Relaxed structures from a DFT study of an O vacancy near the interface of monoclinic HfO2(001) on amorphous SiO2

They can include metastable forms and reference structures, such as a clean host or a free molecule. Learned potentials proposed many of the starting structures, and made any amorphous part.

A reaction's end (H2Hf50O178Si39), relaxed in r2SCAN:
269
Lattice="11.4649 0 0 0.1224 11.5557 0 0 0 26.6217" pbc="T T T"
O 10.468 1.807 0.113
O 0.47 4.067 0.067
O 2.86 8.63 0.088
O 7.898 8.802 0.084
O 3.422 11.314 0.084
O 1.146 6.721 0.194
O 6.165 4.156 0.311
O 2.758 2.292 0.512
O 9.571 5.316 0.459
O 0.567 9.296 0.512
O 7.435 0.222 0.637
Hf 5.657 11.388 0.697
O 5.426 6.998 0.753
Hf 3.517 6.769 0.956
Hf 9.969 9.002 0.961
Hf 0.759 2.221 1.226
Hf 7.765 4.471 1.261
Hf 9.106 0.764 1.409
Hf 4.727 3.186 1.395
Hf 2.391 10.087 1.547
Hf 0.104 5.577 1.574
O 3.602 4.885 1.748
Hf 6.802 7.967 1.67
O 1.175 0.301 1.771
O 8.301 2.663 1.819
O 5.839 9.707 1.885
O 10.6 7.337 1.984
O 5.465 1.435 2.371
O 10.119 10.671 2.396
O 0.899 3.764 2.546
O 7.73 6.153 2.469
O 3.277 8.342 2.566
O 10.803 1.734 2.746
O 8.594 8.658 2.713
O 6.282 4.003 2.834
O 1.659 6.263 2.803
O 3.852 10.959 2.767
O 3.537 2.846 3.233
O 10.292 5.096 3.205
O 8.135 0.545 3.295
O 1.24 9.728 3.273
O 5.875 7.568 3.497
Hf 7.138 2.28 3.699
Hf 2.608 4.61 3.694
Hf 9.477 6.963 3.707
Hf 4.83 9.341 3.747
Hf 0.329 11.549 3.658
Hf 3.968 1.044 4.031
Hf 1.765 7.922 4.127
Hf 8.661 10.286 4.099
Hf 10.852 3.344 4.157
Hf 6.309 5.678 4.178
O 1.931 0.779 4.407
O 8.85 3.029 4.509
O 4.312 5.382 4.474
O 6.646 10.023 4.455
O 11.216 7.55 4.55
O 5.861 1.303 5.041
O 10.545 10.541 5.046
O 1.307 3.627 5.102
O 8.217 5.921 5.117
O 3.644 8.239 5.158
O 11.147 1.463 5.341
O 4.367 10.718 5.345
O 6.598 3.771 5.394
O 2.055 6.072 5.406
O 8.942 8.38 5.368
O 3.594 2.036 5.911
O 1.36 8.962 5.918
O 8.278 11.286 5.933
O 10.496 4.381 5.955
O 5.953 6.581 6.058
Hf 1.59 1.731 6.291
Hf 10.847 8.614 6.34
Hf 6.276 10.956 6.3
Hf 8.478 4.048 6.353
Hf 3.922 6.351 6.377
Hf 9.904 0.408 6.715
Hf 5.317 2.739 6.724
Hf 3.106 9.646 6.744
Hf 0.774 5.055 6.788
Hf 7.699 7.339 6.79
O 2.141 11.441 7.042
O 8.973 2.23 7.132
O 4.367 4.526 7.138
O 6.713 9.115 7.097
O 11.313 6.847 7.223
O 10.886 10.269 7.645
O 6.216 1.041 7.663
O 1.661 3.345 7.719
O 8.581 5.647 7.769
O 4.009 7.95 7.768
O 4.782 10.518 7.934
O 0.105 1.284 7.956
O 7.023 3.622 8.003
O 2.447 5.916 8.032
O 9.354 8.19 8.029
O 8.833 0.079 8.525
O 2.012 9.298 8.506
O 4.29 2.43 8.557
O 11.164 4.703 8.625
O 6.678 7.032 8.689
Hf 7.92 1.87 8.912
Hf 5.676 8.806 8.945
Hf 1.101 11.114 8.887
Hf 3.332 4.21 8.976
Hf 10.239 6.513 9.068
Hf 4.711 0.592 9.299
Hf 0.173 2.888 9.383
Hf 7.118 5.203 9.44
Hf 9.391 9.828 9.36
Hf 2.508 7.554 9.453
O 2.716 0.254 9.683
O 7.401 9.538 9.725
O 9.648 2.437 9.872
O 5.111 4.894 9.859
O 0.537 7.113 9.904
O 11.272 10.128 10.206
O 6.602 0.84 10.259
O 2.046 3.169 10.32
O 8.983 5.376 10.399
O 4.445 7.732 10.395
O 7.346 3.293 10.547
O 5.146 10.231 10.512
O 0.475 0.994 10.559
O 2.844 5.601 10.62
O 9.695 7.926 10.724
O 4.335 1.6 11.101
O 2.128 8.854 11.098
O 8.982 10.958 11.139
O 11.27 3.861 11.262
O 6.736 6.122 11.532
Hf 2.329 1.217 11.559
Hf 9.23 3.625 11.599
Hf 4.731 5.924 11.624
Hf 7.071 10.467 11.604
Hf 0.132 8.264 11.696
Hf 6.145 2.198 11.81
Hf 10.764 11.54 11.842
Hf 3.866 9.474 11.907
Hf 1.586 4.584 12.026
Hf 8.436 7.045 12.388
O 7.532 8.765 12.378
O 3.032 11.143 12.372
O 5.032 3.859 12.484
O 1.485 6.877 12.534
O 11.012 9.837 12.712
O 9.655 1.657 12.806
O 7.225 0.672 12.885
O 2.576 2.9 12.893
O 4.015 7.731 13.018
O 7.628 3.076 13.066
O 9.372 4.95 13.088
O 10.522 7.077 13.143
O 5.469 10.527 13.077
O 0.719 0.666 13.155
O 3.305 5.404 13.251
Si 4.038 3.141 13.585
O 0.505 4.782 13.641
Si 2.719 6.89 13.577
O 4.791 1.616 13.672
Si 8.266 1.704 13.661
Si 10.622 5.595 13.914
Si 5.047 0.042 14.258
O 1.597 9.811 14.267
O 8.174 6.979 14.381
Si 0.86 11.294 14.473
O 4.037 3.685 15.069
O 2.255 7.377 15.052
O 3.953 10.993 15.093
O 10.808 11.064 15.051
O 8.219 1.657 15.284
O 6.174 0.195 15.393
O 10.457 5.412 15.511
Si 1.584 8.776 15.534
O 8.941 9.214 15.596
O 1.563 0.391 15.726
Si 8.315 7.711 15.797
O 11.496 8.664 15.959
Si 10.358 9.841 16.028
Si 6.916 1.333 16.251
Si 2.924 11.068 16.322
O 6.003 2.66 16.475
O 6.851 7.778 16.456
Si 4.635 3.535 16.556
O 2.441 9.548 16.682
Si 10.4 5.905 17.04
O 9.225 7.015 16.983
O 4.9 5.019 17.115
O 3.46 2.848 17.412
O 0.385 6.493 17.495
O 10.297 10.425 17.519
O 3.434 0.224 17.609
O 4.605 7.669 17.632
O 7.241 0.736 17.716
Si 6.117 8.285 17.785
O 6.351 9.873 17.842
O 10.093 4.735 18.156
Si 4.361 6.13 18.182
Si 3.082 1.619 18.373
O 2.782 5.914 18.443
O 1.518 1.593 18.733
Si 7.053 11.035 18.721
Si 1.294 6.393 18.831
Si 10.087 10.637 19.096
O 6.663 7.678 19.21
O 8.485 10.653 19.386
O 10.697 0.447 19.537
O 4.078 1.702 19.629
O 1.397 7.813 19.571
Si 10.688 4.444 19.66
O 0.545 5.367 19.835
Si 0.399 1.511 19.902
Si 5.94 6.366 19.877
O 10.783 9.421 19.915
O 5.964 11.305 19.887
O 11.088 2.92 19.971
O 7.119 5.298 20.212
Si 0.767 8.968 20.479
O 1.837 10.193 20.462
Si 4.85 0.748 20.669
O 2.524 3.708 20.739
O 9.628 4.869 20.803
H 3.35 3.608 21.221
H 2.038 4.395 21.203
O 1.15 1.034 21.28
O 5.204 6.688 21.311
Si 8.165 5.023 21.423
O 5.875 1.671 21.502
O 3.678 0.035 21.566
Si 2.193 11.285 21.618
O 5.114 4.096 22.009
O 0.596 8.49 22.026
O 7.68 3.631 22.15
Si 6.222 2.958 22.383
Si 4.928 5.643 22.506
O 8.148 6.276 22.484
O 1.726 10.617 23.047
O 3.455 5.752 23.105
Si 0.754 9.332 23.399
O 5.942 5.863 23.742
O 6.056 2.428 23.911
Si 7.34 6.642 23.86
O 10.767 9.794 23.925
O 7.037 8.186 24.204
O 10.103 0.675 24.325
O 11.151 2.978 24.43
O 1.712 4.55 24.408
O 8.261 10.385 24.487
O 3.519 1.43 24.595
Si 3.198 5.124 24.589
O 1.325 8.394 24.587
O 10.745 5.524 24.735
Si 9.791 10.733 24.788
Si 4.809 2.407 24.918
O 4.177 3.883 24.96
Si 0.296 4.331 25.075
O 8.164 6.036 25.115
Si 11.053 1.592 25.207
Si 7.234 9.401 25.277
O 1.102 1.073 25.657
O 3.415 6.205 25.707
Si 9.658 6.226 25.704
O 5.915 10.202 25.713
Si 2.734 1.088 25.977
O 10.114 7.731 25.973
Si 1.359 8.205 26.186
O 5.214 1.814 26.389
O 9.953 10.737 26.408

A reaction's end (H2Hf50O178Si39), relaxed in r2SCAN:
269
Lattice="11.4649 0 0 0.1224 11.5557 0 0 0 26.6217" pbc="T T T"
O 0.61 4.093 0.033
O 10.539 1.859 0.085
O 2.93 8.661 0.075
O 7.986 8.86 0.115
O 3.499 11.332 0.08
O 1.256 6.727 0.219
O 6.15 4.175 0.283
O 2.819 2.306 0.491
O 0.624 9.304 0.508
O 7.491 0.279 0.588
O 9.693 5.27 0.552
O 5.527 7.024 0.719
Hf 5.723 11.417 0.65
Hf 3.615 6.787 0.889
Hf 10.031 9.02 0.974
Hf 0.819 2.241 1.212
Hf 7.765 4.511 1.217
Hf 9.159 0.806 1.388
Hf 4.738 3.199 1.365
Hf 2.443 10.106 1.545
Hf 0.171 5.585 1.582
O 3.629 4.923 1.728
Hf 6.859 8.013 1.678
O 1.226 0.324 1.767
O 8.329 2.708 1.787
O 5.877 9.751 1.872
O 10.667 7.36 1.998
O 5.489 1.455 2.335
O 10.157 10.702 2.393
O 0.937 3.776 2.534
O 7.777 6.177 2.451
O 3.315 8.351 2.548
O 10.84 1.756 2.73
O 8.649 8.68 2.72
O 6.317 4.037 2.806
O 1.677 6.273 2.847
O 3.871 10.973 2.783
O 3.564 2.869 3.214
O 10.363 5.129 3.24
O 8.161 0.572 3.261
O 1.274 9.748 3.263
O 5.912 7.595 3.481
Hf 0.238 0.012 3.648
Hf 7.165 2.309 3.668
Hf 2.642 4.635 3.695
Hf 9.524 6.978 3.708
Hf 4.855 9.363 3.74
Hf 3.992 1.07 4.018
Hf 1.793 7.942 4.12
Hf 8.691 10.32 4.09
Hf 10.881 3.363 4.15
Hf 6.342 5.702 4.163
O 1.956 0.806 4.402
O 6.676 10.045 4.445
O 8.873 3.046 4.499
O 4.343 5.41 4.463
O 11.246 7.577 4.564
O 5.884 1.334 5.016
O 10.569 10.568 5.042
O 1.329 3.654 5.094
O 8.244 5.943 5.111
O 3.666 8.267 5.146
O 11.17 1.483 5.342
O 4.393 10.741 5.343
O 6.618 3.799 5.377
O 2.084 6.093 5.419
O 8.968 8.405 5.372
O 3.613 2.058 5.897
O 1.38 8.984 5.918
O 8.298 11.324 5.914
O 10.514 4.39 5.96
O 5.977 6.608 6.043
Hf 1.61 1.751 6.286
Hf 8.496 4.068 6.343
Hf 10.867 8.636 6.344
Hf 6.297 10.978 6.287
Hf 3.945 6.374 6.371
Hf 9.92 0.432 6.712
Hf 5.334 2.768 6.707
Hf 3.119 9.672 6.735
Hf 0.787 5.078 6.783
Hf 7.717 7.365 6.784
O 2.144 11.462 7.038
O 8.99 2.254 7.138
O 4.37 4.545 7.124
O 6.73 9.144 7.094
O 11.323 6.868 7.232
O 6.222 1.065 7.648
O 10.893 10.293 7.645
O 1.663 3.366 7.708
O 8.588 5.666 7.769
O 4.013 7.975 7.752
O 4.791 10.538 7.927
O 0.108 1.304 7.97
O 7.029 3.64 7.988
O 2.453 5.935 8.034
O 9.361 8.213 8.038
O 8.828 0.095 8.518
O 4.292 2.451 8.538
O 2.018 9.322 8.508
O 11.164 4.72 8.629
O 6.679 7.056 8.675
Hf 7.921 1.889 8.908
Hf 5.674 8.827 8.935
Hf 1.094 11.128 8.89
Hf 3.322 4.225 8.966
Hf 10.236 6.531 9.071
Hf 4.709 0.615 9.274
Hf 0.158 2.908 9.383
Hf 7.115 5.225 9.425
Hf 2.493 7.57 9.443
Hf 9.384 9.852 9.368
O 2.707 0.291 9.659
O 7.392 9.555 9.735
O 5.101 4.919 9.824
O 9.638 2.445 9.892
O 0.528 7.12 9.917
O 11.261 10.155 10.211
O 6.59 0.86 10.25
O 2.023 3.196 10.307
O 8.976 5.395 10.414
O 4.428 7.758 10.367
O 7.334 3.316 10.536
O 5.129 10.252 10.509
O 0.468 1.017 10.594
O 2.829 5.615 10.621
O 9.692 7.935 10.732
O 4.315 1.624 11.071
O 2.103 8.844 11.108
O 8.962 10.985 11.147
O 11.245 3.88 11.276
Hf 2.331 1.24 11.536
O 6.72 6.145 11.482
Hf 9.207 3.645 11.614
Hf 4.715 5.936 11.592
Hf 7.053 10.487 11.609
Hf 0.106 8.263 11.718
Hf 6.122 2.22 11.792
Hf 10.624 0.008 11.865
Hf 3.842 9.486 11.889
Hf 1.535 4.61 12.032
O 2.957 11.143 12.334
O 5.009 3.893 12.441
Hf 8.393 7.044 12.378
O 7.532 8.792 12.386
O 1.455 6.862 12.549
O 10.974 9.836 12.705
O 9.606 1.675 12.84
O 7.181 0.693 12.896
O 2.533 2.918 12.869
O 4.012 7.705 12.956
O 7.581 3.104 13.058
O 9.365 4.935 13.134
O 5.413 10.558 13.081
O 3.297 5.377 13.231
O 10.456 7.093 13.216
O 0.603 0.601 13.277
Si 3.997 3.203 13.544
Si 2.729 6.868 13.545
O 4.767 1.677 13.606
Si 8.206 1.737 13.678
O 0.481 4.804 13.688
Si 10.592 5.604 13.983
Si 4.97 0.115 14.221
O 7.89 6.875 14.307
O 1.558 9.728 14.271
Si 0.717 11.152 14.535
O 2.354 7.333 15.033
O 3.798 11.173 15
O 3.973 3.67 15.051
O 10.681 10.794 15.114
O 8.105 1.721 15.303
O 6.045 0.277 15.405
Si 1.662 8.702 15.54
O 10.429 5.464 15.601
O 1.368 0.223 15.849
Si 7.983 7.469 15.785
O 8.972 8.78 15.772
O 0.145 8.511 16.032
Si 10.345 9.546 16.111
Si 6.798 1.403 16.273
O 6.509 7.835 16.342
Si 2.873 11.054 16.304
O 5.905 2.751 16.552
Si 4.493 3.583 16.567
O 2.585 9.48 16.632
O 8.515 6.423 16.938
O 4.53 5.111 17.085
Si 9.957 5.739 17.132
O 3.34 2.828 17.402
O 3.439 0.2 17.575
O 2.151 6.361 17.609
O 10.272 10.146 17.595
O 7.129 0.728 17.703
O 10.986 6.78 17.834
Si 5.972 8.245 17.807
O 6.182 9.848 17.853
Si 3.714 6.152 18.047
O 4.488 7.582 17.98
O 9.943 4.509 18.239
Si 3.052 1.568 18.355
Si 0.896 6.527 18.625
O 1.494 1.481 18.722
Si 6.944 11.008 18.69
H 5.838 5.383 19.017
O 6.814 7.694 19.086
Si 9.994 10.52 19.125
O 8.386 10.608 19.334
O 10.639 0.343 19.474
O 0.691 5.159 19.498
O 4.007 1.732 19.638
O 3.61 5.559 19.564
O 1.203 7.744 19.616
Si 10.766 4.312 19.664
H 2.785 5.137 19.829
Si 0.358 1.359 19.866
Si 6.453 6.347 19.908
O 5.894 11.318 19.874
O 11.113 2.786 19.965
O 10.66 9.4 20.091
O 7.801 5.63 20.379
O 1.793 10.11 20.482
Si 0.674 8.924 20.553
Si 4.824 0.787 20.668
O 10.032 4.777 21.042
O 5.56 6.705 21.238
O 1.124 0.95 21.256
O 3.661 0.033 21.55
O 5.896 1.689 21.468
Si 8.556 5.006 21.645
Si 2.194 11.22 21.612
O 5.287 4.148 21.879
O 7.825 3.601 22.117
O 0.582 8.438 22.096
Si 6.321 2.985 22.32
Si 5.111 5.676 22.398
O 8.516 6.128 22.835
O 3.635 5.829 22.999
O 1.766 10.574 23.057
Si 0.786 9.306 23.441
O 6.089 5.833 23.691
O 6.106 2.479 23.857
Si 7.47 6.566 24.014
O 10.825 9.808 23.986
O 10.171 0.711 24.323
O 1.751 4.775 24.318
O 7.193 8.133 24.271
O 11.348 2.983 24.392
Si 3.29 5.217 24.473
O 8.325 10.409 24.491
O 3.565 1.439 24.56
O 1.372 8.361 24.606
O 4.176 3.904 24.85
O 10.72 5.469 24.769
Si 9.848 10.777 24.808
Si 4.847 2.444 24.856
Si 0.403 4.375 25.047
Si 11.15 1.618 25.19
Si 7.324 9.404 25.289
O 8.134 5.982 25.392
O 3.545 6.258 25.631
O 1.171 1.048 25.662
O 5.985 10.187 25.696
Si 9.706 6.181 25.801
Si 2.807 1.097 25.958
O 10.16 7.693 26.016
Si 1.429 8.211 26.203
O 5.25 1.846 26.332
O 10.014 10.781 26.426

A reaction's end (H2Hf50O178Si39), relaxed in r2SCAN:
269
Lattice="11.4649 0 0 0.1224 11.5557 0 0 0 26.6217" pbc="T T T"
O 10.468 1.807 0.113
O 0.469 4.067 0.068
O 2.86 8.63 0.089
O 7.898 8.802 0.084
O 3.422 11.314 0.084
O 1.147 6.721 0.194
O 6.165 4.157 0.311
O 2.758 2.292 0.513
O 9.57 5.316 0.46
O 0.567 9.296 0.512
O 7.435 0.222 0.637
Hf 5.657 11.388 0.696
O 5.426 6.998 0.753
Hf 3.518 6.769 0.956
Hf 9.969 9.002 0.961
Hf 0.759 2.221 1.226
Hf 7.765 4.471 1.261
Hf 9.106 0.765 1.409
Hf 4.727 3.186 1.395
Hf 2.391 10.088 1.547
Hf 0.104 5.578 1.574
O 3.601 4.885 1.749
Hf 6.802 7.967 1.67
O 1.175 0.302 1.772
O 8.301 2.663 1.82
O 5.839 9.708 1.885
O 10.6 7.337 1.985
O 5.464 1.435 2.371
O 10.119 10.671 2.397
O 0.899 3.764 2.546
O 7.73 6.153 2.469
O 3.277 8.342 2.566
O 10.803 1.734 2.747
O 8.594 8.659 2.713
O 6.282 4.003 2.834
O 1.659 6.263 2.803
O 3.852 10.959 2.767
O 3.537 2.846 3.234
O 10.293 5.096 3.205
O 8.135 0.545 3.296
O 1.24 9.728 3.273
O 5.875 7.569 3.497
Hf 7.138 2.281 3.699
Hf 2.608 4.61 3.694
Hf 9.477 6.963 3.707
Hf 4.83 9.341 3.748
Hf 0.328 11.549 3.658
Hf 3.968 1.044 4.031
Hf 1.765 7.922 4.128
Hf 8.661 10.287 4.099
Hf 10.852 3.345 4.157
Hf 6.309 5.678 4.178
O 1.931 0.779 4.407
O 8.85 3.029 4.509
O 4.311 5.382 4.474
O 6.646 10.024 4.455
O 11.216 7.55 4.55
O 5.861 1.304 5.042
O 10.545 10.541 5.046
O 1.307 3.627 5.102
O 8.216 5.921 5.117
O 3.644 8.239 5.159
O 11.147 1.463 5.341
O 4.367 10.718 5.345
O 6.598 3.772 5.395
O 2.055 6.072 5.406
O 8.942 8.38 5.368
O 3.594 2.036 5.911
O 1.36 8.962 5.919
O 8.278 11.286 5.933
O 10.496 4.381 5.956
O 5.953 6.581 6.058
Hf 1.59 1.731 6.291
Hf 10.847 8.614 6.34
Hf 6.276 10.956 6.3
Hf 8.478 4.048 6.353
Hf 3.922 6.351 6.377
Hf 9.904 0.408 6.715
Hf 5.317 2.739 6.725
Hf 3.106 9.646 6.744
Hf 0.774 5.055 6.788
Hf 7.699 7.339 6.791
O 2.141 11.441 7.042
O 8.973 2.23 7.132
O 4.367 4.526 7.138
O 6.713 9.115 7.097
O 11.313 6.847 7.223
O 10.885 10.269 7.646
O 6.216 1.041 7.663
O 1.661 3.345 7.719
O 8.581 5.647 7.77
O 4.009 7.95 7.769
O 4.782 10.518 7.934
O 0.105 1.285 7.956
O 7.023 3.622 8.003
O 2.447 5.916 8.033
O 9.353 8.19 8.029
O 8.833 0.079 8.525
O 2.013 9.298 8.506
O 4.29 2.43 8.558
O 11.164 4.703 8.625
O 6.678 7.032 8.689
Hf 7.92 1.87 8.913
Hf 5.676 8.806 8.946
Hf 1.101 11.114 8.887
Hf 3.332 4.21 8.977
Hf 10.239 6.513 9.068
Hf 4.711 0.592 9.299
Hf 0.173 2.888 9.383
Hf 7.118 5.203 9.44
Hf 9.391 9.827 9.36
Hf 2.508 7.554 9.453
O 2.716 0.254 9.684
O 7.401 9.539 9.725
O 9.648 2.437 9.872
O 5.111 4.894 9.859
O 0.537 7.113 9.905
O 11.272 10.128 10.206
O 6.602 0.84 10.26
O 2.046 3.169 10.32
O 8.983 5.376 10.399
O 4.445 7.732 10.395
O 7.346 3.292 10.548
O 5.146 10.231 10.512
O 0.475 0.994 10.559
O 2.844 5.601 10.62
O 9.695 7.926 10.724
O 4.335 1.6 11.102
O 2.128 8.854 11.099
O 8.982 10.958 11.139
O 11.27 3.861 11.262
O 6.736 6.122 11.532
Hf 2.329 1.216 11.559
Hf 9.23 3.625 11.599
Hf 4.731 5.924 11.624
Hf 7.071 10.467 11.604
Hf 0.132 8.264 11.696
Hf 6.145 2.198 11.811
Hf 10.764 11.54 11.842
Hf 3.866 9.473 11.907
Hf 1.586 4.584 12.026
Hf 8.436 7.045 12.388
O 7.532 8.765 12.378
O 3.032 11.143 12.372
O 5.032 3.859 12.484
O 1.485 6.877 12.535
O 11.012 9.837 12.712
O 9.655 1.657 12.806
O 7.225 0.672 12.885
O 2.576 2.9 12.893
O 4.015 7.73 13.018
O 7.628 3.075 13.067
O 9.372 4.95 13.088
O 10.522 7.077 13.143
O 5.469 10.527 13.077
O 0.719 0.666 13.155
O 3.305 5.403 13.252
Si 4.038 3.141 13.586
O 0.505 4.782 13.641
Si 2.719 6.89 13.577
O 4.791 1.615 13.672
Si 8.266 1.704 13.661
Si 10.622 5.595 13.914
Si 5.047 0.041 14.258
O 1.597 9.811 14.267
O 8.174 6.979 14.381
Si 0.86 11.294 14.473
O 4.036 3.685 15.069
O 2.256 7.377 15.052
O 3.954 10.991 15.094
O 10.809 11.064 15.052
O 8.219 1.656 15.285
O 6.174 0.195 15.394
O 10.458 5.412 15.511
Si 1.583 8.775 15.534
O 8.94 9.214 15.595
O 1.565 0.391 15.725
Si 8.314 7.711 15.796
O 11.495 8.663 15.958
Si 10.357 9.84 16.028
Si 6.916 1.332 16.252
Si 2.924 11.067 16.322
O 6.004 2.661 16.474
O 6.851 7.778 16.456
Si 4.635 3.535 16.556
O 2.44 9.548 16.682
Si 10.399 5.906 17.04
O 9.224 7.015 16.982
O 4.9 5.02 17.114
O 3.461 2.847 17.412
O 0.384 6.495 17.496
O 10.296 10.423 17.519
O 3.435 0.223 17.608
O 4.605 7.669 17.632
O 7.241 0.736 17.716
Si 6.117 8.285 17.785
O 6.351 9.873 17.842
O 10.093 4.735 18.156
Si 4.361 6.13 18.181
Si 3.082 1.618 18.373
O 2.782 5.915 18.441
O 1.518 1.593 18.732
Si 7.053 11.035 18.722
Si 1.294 6.393 18.831
Si 10.087 10.636 19.096
O 6.663 7.677 19.21
O 8.486 10.653 19.386
O 10.698 0.446 19.536
O 4.077 1.701 19.63
O 1.397 7.812 19.573
Si 10.689 4.443 19.66
O 0.546 5.366 19.835
Si 0.399 1.511 19.901
Si 5.939 6.365 19.877
O 10.783 9.421 19.916
O 5.965 11.304 19.888
O 11.087 2.919 19.97
O 7.119 5.297 20.212
Si 0.768 8.968 20.48
O 1.837 10.193 20.462
Si 4.85 0.748 20.669
O 2.529 3.712 20.732
O 9.628 4.868 20.803
H 3.353 3.607 21.219
H 2.041 4.397 21.197
O 1.151 1.035 21.279
O 5.204 6.688 21.311
Si 8.166 5.023 21.424
O 5.875 1.671 21.502
O 3.679 0.035 21.567
Si 2.194 11.285 21.618
O 5.114 4.096 22.009
O 0.596 8.491 22.027
O 7.68 3.63 22.15
Si 6.222 2.958 22.383
Si 4.928 5.643 22.506
O 8.148 6.276 22.484
O 1.726 10.618 23.048
O 3.455 5.751 23.105
Si 0.754 9.333 23.4
O 5.942 5.863 23.742
O 6.057 2.428 23.911
Si 7.34 6.642 23.86
O 10.767 9.794 23.926
O 7.037 8.185 24.204
O 10.103 0.675 24.325
O 11.15 2.978 24.431
O 1.712 4.549 24.409
O 8.261 10.385 24.487
O 3.519 1.43 24.595
Si 3.198 5.124 24.589
O 1.325 8.395 24.588
O 10.746 5.525 24.735
Si 9.791 10.734 24.788
Si 4.81 2.407 24.918
O 4.178 3.883 24.96
Si 0.296 4.331 25.075
O 8.164 6.035 25.115
Si 11.053 1.592 25.208
Si 7.234 9.401 25.277
O 1.102 1.074 25.658
O 3.415 6.205 25.707
Si 9.658 6.226 25.704
O 5.915 10.202 25.713
Si 2.734 1.088 25.977
O 10.114 7.731 25.974
Si 1.36 8.206 26.187
O 5.214 1.814 26.389
O 9.953 10.737 26.408
